Relaxed structures: amorphous B54Si31Ti15 oxide

A learned potential made each cell by melting and quenching, and DFT then relaxed it at 0 K.

A cell of the glass, with its volume free (B20O64Si11Ti6), relaxed in r2SCAN+rVV10:
101
Lattice="10.8538 0 0 0 10.8538 0 0 0 10.8538" pbc="T T T"
Si 8.775 0.199 0.093
O 5.88 5.288 0.094
B 1.06 3.042 0.178
O 7.934 9.764 0.601
O 2.1 6.605 0.682
O 3.449 4.461 0.817
O 8.526 1.395 1.147
Si 0.887 7.578 1.109
O 4.866 7.465 1.347
O 1.053 3.586 1.427
O 4.736 9.855 1.367
O 8.683 4.126 1.463
Ti 4.834 5.672 1.626
O 1.338 9.04 1.7
O 8.033 7.043 1.944
B 4.431 8.611 1.917
Ti 1.995 5.248 2.03
Si 8.806 2.631 2.132
Ti 8.172 8.829 2.15
O 9.931 9.063 2.142
B 5.628 10.508 2.144
O 5.725 0.991 2.299
B 0.278 9.68 2.317
O 0.442 6.627 2.401
Ti 7.861 5.352 2.52
O 6.129 5.181 2.821
O 10.198 2.508 2.894
B 0.615 3.105 2.888
O 6.48 9.654 2.909
O 3.414 5.607 2.96
O 3.772 8.539 3.113
O 0.357 10.759 3.11
O 7.597 2.659 3.227
O 1.65 2.22 3.344
O 0.697 4.431 3.501
Si 6.377 1.68 3.644
O 2.882 10.732 3.637
B 3.004 9.382 3.847
Si 1.508 0.735 3.916
Ti 10.797 6.111 4.14
O 8.329 9.335 4.13
O 8.795 5.365 4.223
O 5.239 2.606 4.308
B 6.955 9.94 4.361
O 10.015 7.722 4.531
O 6.91 0.483 4.592
O 2.282 8.791 4.854
B 9.256 8.746 4.99
O 1.345 6.209 5.216
O 6.211 9.179 5.292
O 1.035 0.709 5.478
O 3.157 3.697 5.628
O 7.358 7.089 5.635
Si 4.385 2.641 5.676
Si 8.127 5.671 5.722
B 6.269 7.944 5.828
O 3.826 1.133 5.916
O 7.169 4.448 6.138
B 2.172 9.111 6.165
O 9.388 9.237 6.243
Ti 2.269 5.123 6.331
O 5.193 7.539 6.538
O 9.465 5.772 6.647
B 3.994 0.06 6.746
O 10.151 2.159 6.812
O 3.112 9.873 6.805
O 5.357 3.097 6.897
O 1.112 8.595 6.872
Si 0.536 1.127 6.956
B 6.368 3.967 7.166
O 3.402 6.208 7.182
O 0.893 4.661 7.421
Si 10.549 9.182 7.381
B 4.591 6.81 7.501
B 9.162 2.633 7.628
O 5.012 0.095 7.667
O 7.896 2.085 7.708
O 10.793 10.722 7.783
O 1.795 1.645 7.853
Si 10.263 5.062 7.902
O 9.393 3.773 8.345
O 6.505 4.49 8.424
O 10.017 8.305 8.61
B 4.954 0.992 8.7
O 5.144 6.643 8.74
B 7.411 1.393 8.795
B 2.406 1.193 9.009
O 3.746 1.362 9.226
O 6.118 1.464 9.226
O 10.34 6.025 9.191
O 4.021 4.323 9.352
Si 5.422 5.182 9.418
O 8.331 0.664 9.479
B 10.353 7.347 9.519
O 1.681 0.493 9.956
O 1.988 3.423 10.108
B 3.179 4.079 10.377
B 0.449 0.783 10.453
O 0.122 2.1 10.729
O 10.66 7.713 10.79
O 10.372 10.7 10.793

A cell of the glass, with its volume free (B20O64Si12Ti5), relaxed in r2SCAN+rVV10:
101
Lattice="11.1051 0 0 0 11.1051 0 0 0 11.1051" pbc="T T T"
O 4.228 0.737 0.141
B 11.008 9.194 0.346
O 1.539 4.953 0.642
O 7.782 5.071 0.631
Si 8.892 3.916 0.69
O 9.733 9.281 0.798
Si 4.715 10.425 0.758
O 4.096 2.973 0.869
B 4.123 4.351 0.933
O 8.628 7.219 1.04
B 8.664 8.572 1.224
O 0.931 8.864 1.177
B 8.058 1.413 1.303
B 7.682 6.267 1.294
O 10.194 4.513 1.41
O 3.493 9.583 1.391
O 8.384 2.686 1.644
O 0.975 2.671 1.811
Si 0.621 4.251 1.785
O 7.584 9.193 1.791
O 5.852 10.775 1.848
O 1.635 0.158 2.006
Si 2.017 9.694 2.031
B 7.176 10.483 1.959
O 3.942 4.95 2.141
O 8.032 0.418 2.227
O 6.634 6.388 2.156
Si 1.386 1.506 2.842
O 0.879 4.855 3.242
B 6.346 6.809 3.424
O 1.915 9.082 3.533
O 2.667 1.989 3.73
Si 4.352 5.011 3.694
O 0.128 1.205 3.833
O 4.254 0.242 3.874
O 5.245 6.314 4.035
O 5.232 3.713 4.105
O 7.183 7.619 4.124
O 4.124 8.8 4.317
B 3.682 1.368 4.398
B 7.468 8.898 4.441
O 6.531 9.908 4.43
B 2.773 8.773 4.549
O 3.047 5.169 4.645
Si 1.437 5.115 4.721
O 8.763 9.199 4.75
Si 4.957 10.12 4.705
B 0.04 0.802 5.122
O 0.768 6.485 5.239
O 7.106 1.811 5.413
O 4.151 1.841 5.62
O 9.912 0.594 5.694
Ti 5.783 2.985 5.675
O 1 3.961 5.773
O 2.308 8.485 5.801
O 1.179 0.686 5.895
O 10.789 8.798 5.855
B 9.437 8.939 5.9
Si 0.895 7.793 6.182
Ti 8.684 1.747 6.34
O 9.61 3.288 6.336
O 4.663 10.447 6.255
O 6.676 4.372 6.467
Si 11.053 3.701 6.976
O 8.708 8.86 7.059
Ti 4.46 0.741 7.371
Si 1.234 0.964 7.502
O 5.289 2.51 7.61
B 6.68 4.887 7.72
O 0.853 7.344 7.738
O 0.518 2.409 7.814
O 10.803 4.987 7.905
O 6.677 6.254 7.875
O 2.774 0.929 8
O 8.361 1.395 8.09
O 0.466 10.856 8.243
B 5.52 6.836 8.322
O 5.392 8.188 8.253
B 8.742 8.331 8.328
O 5.663 0.014 8.543
Si 10.902 6.456 8.597
O 9.486 7.227 8.648
B 5.718 3.004 8.832
O 6.564 4.078 8.84
O 4.492 6.053 8.757
Ti 6.186 9.515 9.159
O 7.95 8.962 9.256
B 11.093 10.692 9.51
O 2.416 5.579 9.639
Ti 8.955 1.601 9.789
B 3.774 5.583 9.809
O 5.251 2.453 9.966
O 10.424 0.613 10.124
O 0.229 6.185 10.148
O 0.205 9.511 10.144
O 9.242 3.308 10.323
B 1.385 5.567 10.539
O 5.417 9.458 10.774
O 4.378 5.121 10.933
O 7.778 1.089 11.076
B 4.533 2.056 11.054

A cell of the glass, with its volume free (B20O64Si11Ti6), relaxed in r2SCAN+rVV10:
101
Lattice="10.905 0 0 0 10.905 0 0 0 10.905" pbc="T T T"
B 10.888 2.725 0.066
O 3.138 10.593 0.134
O 2.46 8.369 0.247
B 8.699 6.443 0.274
B 4.488 1.698 0.405
Ti 1.172 7.141 0.382
Si 10.282 9.869 0.37
O 9.633 2.926 0.535
O 3.361 2.488 0.59
O 7.412 6.7 0.64
O 10.685 8.324 0.598
B 2.545 9.607 0.836
O 1.01 2.604 0.93
Si 8.219 2.37 1.05
O 9.657 5.864 1.105
O 4.755 6.202 1.12
O 7.234 3.639 1.228
B 2.236 2.109 1.274
O 5.277 1.337 1.452
O 2.002 6.146 1.678
Si 6.247 6.532 1.741
O 10.238 10.609 1.818
O 2.037 9.809 2.091
Si 3.523 6.294 2.209
O 2.317 1.259 2.338
B 6.495 3.995 2.33
O 8.397 1.687 2.51
B 9.688 5.692 2.477
O 6.081 7.874 2.631
B 5.464 1.782 2.726
O 6.568 5.29 2.743
B 1.907 0.063 2.841
O 5.717 3.109 3.003
O 10.472 4.703 2.992
O 3.712 7.73 2.966
Ti 9.222 0.218 3.238
O 8.968 6.568 3.246
O 3.838 5.174 3.325
B 4.936 8.246 3.299
O 7.939 9.965 3.483
O 2.005 3.758 3.742
O 5.397 0.933 3.783
O 1.378 10.897 4.102
Si 0.597 4.397 4.196
B 3.175 4.372 4.177
O 5.017 9.138 4.309
B 8.774 6.808 4.58
O 1.087 5.798 4.906
B 5.781 1.35 5.028
O 7.902 7.757 4.986
O 9.698 10.679 5.042
O 7.056 1.86 5.229
O 0.18 8.316 5.245
O 10.769 3.429 5.288
Ti 8.199 9.528 5.29
O 3.656 4.218 5.448
O 9.548 6.23 5.572
B 5.48 9.218 5.57
Ti 0.895 9.975 5.623
Si 0.157 6.798 5.772
O 6.551 10.05 5.861
O 4.829 1.455 6.023
O 2.512 9.479 6.297
B 7.279 2.602 6.361
B 0.417 2.837 6.39
O 8.238 3.542 6.43
O 1.768 2.743 6.537
O 4.913 8.505 6.589
Si 2.998 3.734 6.854
B 5.117 2.262 7.109
O 0.499 6.705 7.345
O 0.363 10.557 7.289
O 10.569 2.252 7.367
O 6.421 2.508 7.447
Si 3.555 8.875 7.386
O 8.51 8.902 7.443
B 8.368 4.244 7.618
O 4.13 2.97 7.71
O 2.468 4.984 7.711
O 7.815 5.501 7.702
O 2.921 7.552 8.057
Si 1.843 6.369 8.222
Ti 8.256 7.116 8.334
B 7.438 9.28 8.284
B 9.871 2.569 8.629
O 4.003 9.913 8.554
Ti 0.563 0.705 8.708
O 9.065 3.716 8.657
O 7.163 10.552 8.702
O 2.335 0.951 8.843
O 6.849 8.14 8.829
O 9.303 1.208 8.915
Si 3.576 0.192 9.554
O 0.141 2.616 9.594
Si 8.177 0.372 9.746
O 1.324 6.243 9.738
O 9.079 6.73 9.887
O 4.753 1.212 10.033
O 0.404 10.617 10.254
O 8.84 10.007 10.534
O 7.573 1.381 10.839

A cell of the glass, with its volume free (B20O64Si12Ti5), relaxed in r2SCAN+rVV10:
101
Lattice="11.1693 0 0 0 11.1693 0 0 0 11.1693" pbc="T T T"
O 9.65 6.73 0.114
O 7.678 1.006 0.275
O 2.455 6.369 0.617
Ti 9.507 8.441 0.618
B 6.599 8.721 0.834
O 3.449 8.798 0.857
B 1.095 0.512 1.075
O 5.068 1.527 1.193
O 7.872 8.44 1.284
B 8.195 1.135 1.497
O 2.304 0.327 1.67
O 11.134 0.646 1.849
O 5.671 8.955 1.787
B 4.321 9.173 1.813
O 8.466 2.377 2.04
O 10.578 9.107 2.081
Si 2.168 6.305 2.178
O 8.513 0.009 2.259
O 1.043 7.456 2.535
O 10.724 3.629 2.588
O 1.562 4.874 2.639
B 0.637 8.715 2.649
B 0.856 3.797 3.007
O 3.88 9.815 2.965
Ti 10.078 10.847 3.009
O 3.503 6.535 3.102
Si 2.566 10.724 3.066
Si 9.447 2.867 3.198
O 1.237 9.769 3.321
O 1.348 2.813 3.822
O 9.851 1.514 4.151
O 8.729 3.868 4.247
O 2.686 0.598 4.291
B 3.607 6.906 4.415
O 9.764 9.91 4.528
Si 2.415 2.111 4.793
O 9.203 7.655 4.922
O 3.728 3.026 4.957
O 7.286 6.316 5.002
O 2.52 7.511 4.983
O 4.723 6.663 5.141
B 8.602 6.49 5.281
B 9.63 8.86 5.381
B 9.261 4.169 5.489
Si 9.781 1.552 5.829
Si 5.955 5.923 5.825
O 5.709 4.318 5.902
O 9.32 5.465 5.892
B 2.318 8.342 6.047
O 9.805 3.142 6.232
O 1.012 8.766 6.152
O 1.89 2.038 6.324
O 8.454 0.835 6.35
Si 4.393 3.483 6.371
O 11.058 0.814 6.452
O 9.933 9.046 6.714
O 3.335 8.734 6.841
O 6.078 0.19 7.082
B 0.998 1.362 7.077
B 0.069 9.026 7.097
O 4.782 2.151 7.219
B 4.856 0.776 7.309
O 3.496 4.453 7.319
O 6.204 6.417 7.356
Si 7.538 0.521 7.645
O 3.8 11.163 7.645
Si 3.815 9.582 8.136
O 7.328 4.175 8.252
O 1.166 1.267 8.41
O 0.405 9.225 8.412
O 7.462 1.823 8.62
Si 6.852 5.712 8.639
O 5.308 9.089 8.581
O 8.07 10.474 8.579
B 6.972 3.042 8.88
Ti 2.737 4.937 8.942
O 10.675 7.122 8.896
O 1.047 4.331 9.134
O 8.134 6.511 9.15
O 2.797 6.674 9.209
O 10.021 0.368 9.301
B 0.199 8.237 9.325
O 2.917 9.309 9.436
B 9.148 10.507 9.429
B 11.038 3.884 9.645
Si 0.198 1.15 9.7
O 9.918 4.664 9.674
Si 9.615 6.236 9.735
O 5.727 5.463 9.797
B 5.725 9.577 9.801
O 5.99 3.086 9.92
B 5.143 4.247 10.021
O 10.899 2.627 10.144
O 5.453 10.866 10.142
O 3.833 4.062 10.168
O 9.343 9.522 10.363
Ti 2.547 7.934 10.636
O 0.701 8.305 10.605
O 6.374 8.721 10.657
O 1.04 0.493 10.891
Ti 5.897 1.277 10.985

A cell of the glass, with its volume free (B20O64Si11Ti6), relaxed in r2SCAN+rVV10:
101
Lattice="11.099 0 0 0 11.099 0 0 0 11.099" pbc="T T T"
O 1.823 8.633 0.005
O 7.418 5.422 0.208
O 2.593 6.359 0.185
O 5.521 7.295 0.201
Si 5.814 5.743 0.359
O 5.968 9.536 0.719
O 10.178 5.41 0.96
B 0.859 8.772 0.961
B 8.637 0.116 1.155
O 0.018 7.727 1.166
O 9.541 1.104 1.346
B 2.451 6.113 1.523
O 0.75 9.906 1.725
O 8.491 3.462 1.858
O 1.976 4.904 1.891
O 5.646 5.236 1.891
O 7.683 10.96 2.096
Si 6.385 9.989 2.209
Ti 10.185 6.65 2.324
Si 9.476 2.328 2.408
Ti 7.382 4.841 2.443
O 2.713 7.123 2.417
O 11.062 2.759 2.678
O 8.374 6.313 2.719
B 11.068 9.983 2.833
O 5.134 10.829 2.795
O 6.868 8.806 3.234
O 10.201 8.938 3.221
Ti 1.035 4.229 3.288
O 0.101 5.806 3.532
O 0.014 11.075 3.609
O 4.845 7.783 3.725
O 9.128 1.806 3.922
Si 3.276 7.503 3.871
O 2.625 3.642 4.043
B 6.14 7.96 4.041
O 4.184 1.862 4.144
O 7.123 4.124 4.094
Si 4.944 0.439 4.251
B 2.91 2.34 4.292
O 2.551 8.865 4.37
B 9.373 9.012 4.354
Ti 0.059 1.543 4.498
O 1.875 1.506 4.673
O 6.461 0.704 4.763
O 8.788 10.157 4.772
O 3.022 6.293 4.902
O 9.258 7.809 4.97
O 0.148 3.486 5.067
O 6.683 7.336 5.137
B 7.818 4.207 5.234
B 2.852 9.902 5.223
O 4.069 10.538 5.181
Ti 8.186 0.672 5.3
O 8.449 5.355 5.63
Si 8.133 6.946 5.746
O 10.252 1.08 6.101
O 7.9 3.102 6.125
O 1.904 10.255 6.136
B 0.562 3.853 6.318
Si 2.643 5.892 6.414
O 1.387 4.906 6.487
O 7.737 0.23 7.001
O 6 4.137 6.988
O 3.904 5.199 7.14
O 2.148 7.267 7.118
B 7.122 3.386 7.246
O 8.216 7.216 7.349
O 0.166 3.148 7.426
O 10.578 7.075 7.532
Si 10.74 1.618 7.576
B 4.771 4.271 7.603
Si 1.675 10.442 7.721
O 5.634 10.519 7.777
B 6.991 10.662 7.901
O 0.863 0.695 8.063
B 9.336 6.914 8.095
Si 0.897 7.618 8.091
O 0.767 9.215 8.235
O 7.521 3.06 8.496
O 3.096 10.428 8.459
O 9.482 1.638 8.584
O 4.501 3.41 8.646
B 8.766 2.716 9.029
O 7.617 10.152 9.03
Si 4.581 10.375 9.022
O 9.219 6.408 9.352
O 1.245 6.937 9.503
O 4.81 8.981 9.822
B 4.987 3.647 9.908
O 4.792 0.552 9.997
O 9.292 3.505 9.988
B 7.805 10.867 10.157
O 4.987 4.944 10.333
O 7.118 0.962 10.415
B 5.808 1.376 10.351
B 1.899 7.324 10.624
O 5.535 2.676 10.692
Ti 9.11 5.17 10.659
B 5.423 8.601 10.98
O 8.697 10.465 11.097

A cell of the glass, with its volume free (B20O64Si12Ti5), relaxed in r2SCAN+rVV10:
101
Lattice="10.8669 0 0 0 10.8669 0 0 0 10.8669" pbc="T T T"
O 7.885 6.549 0.152
O 3.007 0.176 0.414
O 3.095 4.046 0.496
B 4.772 8.979 0.484
O 9.106 10.604 0.67
B 9.115 9.25 0.905
O 0.091 6.016 0.993
O 3.761 8.247 1.014
O 5.304 10.065 1.211
O 6.837 4.494 1.309
O 9.207 4.464 1.454
Si 4.121 0.243 1.617
B 2.8 3.911 1.831
B 10.006 5.508 1.83
O 4.663 1.706 1.963
B 7.975 4.107 1.979
O 8.93 8.761 2.158
O 1.519 3.546 2.252
Ti 3.028 8.29 2.729
O 3.745 4.075 2.839
O 3.352 10.406 2.862
O 2.613 6.541 2.974
O 7.871 3.356 3.099
O 9.811 6.054 3.054
O 1.493 9.085 3.514
Ti 4.457 2.394 3.704
Si 8.79 8.992 3.742
O 4.543 8.281 3.823
O 2.74 1.754 4.047
Ti 1.149 3.023 3.974
Ti 1.964 10.744 4.132
O 0.359 1.081 4.173
B 10.191 6.75 4.15
O 7.224 9.09 4.162
O 10.302 3.64 4.295
O 9.649 10.242 4.253
B 9.896 0.7 4.37
Si 8.773 3.168 4.446
Ti 3.126 5.533 4.383
O 5.426 0.955 4.465
B 5.094 7.351 4.602
O 9.357 7.747 4.579
O 8.883 1.547 4.683
O 4.925 6.046 4.665
O 0.458 6.481 4.83
O 5.22 3.479 5.045
O 2.089 4.132 4.996
B 6.608 9.161 5.35
O 7.888 3.914 5.59
O 2.559 6.778 5.714
B 1.259 7.192 5.707
O 5.9 7.945 5.743
O 2.492 10.364 5.793
Si 5.81 0.761 6.013
Si 6.403 3.521 6.159
O 6.602 10.197 6.196
O 0.847 8.245 6.497
O 6.635 1.977 6.675
O 4.477 0.647 6.927
B 4.999 7.85 6.962
B 10.81 9.098 7.045
O 4.221 8.895 7.103
Si 3.439 10.295 7.101
O 0.309 10.394 7.325
O 5.975 4.443 7.41
O 9.745 6.4 7.385
O 9.532 8.756 7.443
O 0.322 2.109 7.655
O 10.865 4.402 7.663
O 5.029 6.771 7.696
B 9.137 7.528 7.867
B 0.613 3.323 8.231
B 10.312 5.496 8.229
Si 0.045 0.699 8.411
Si 5.104 5.332 8.439
O 2.803 10.366 8.57
O 3.632 4.748 8.752
O 8.175 7.389 8.832
O 9.408 0.598 8.947
O 1.435 3.436 9.31
O 3.565 1.877 9.432
O 5.281 0.322 9.546
B 4.915 1.635 9.498
O 5.782 2.685 9.565
O 10.276 5.751 9.592
O 0.995 0.719 9.735
O 7.343 10.069 9.699
Si 2.606 0.577 9.772
O 7.748 3.974 9.834
B 5.997 10.059 9.792
Si 2.527 4.497 9.909
O 5.744 5.604 9.894
B 7.103 2.764 9.951
O 1.704 5.884 10.142
O 5.316 8.877 10.095
Si 8.422 0.321 10.174
B 8.45 7.452 10.176
B 0.395 5.867 10.542
O 7.724 1.717 10.552
Si 7.064 5.186 10.706
O 9.28 8.424 10.684
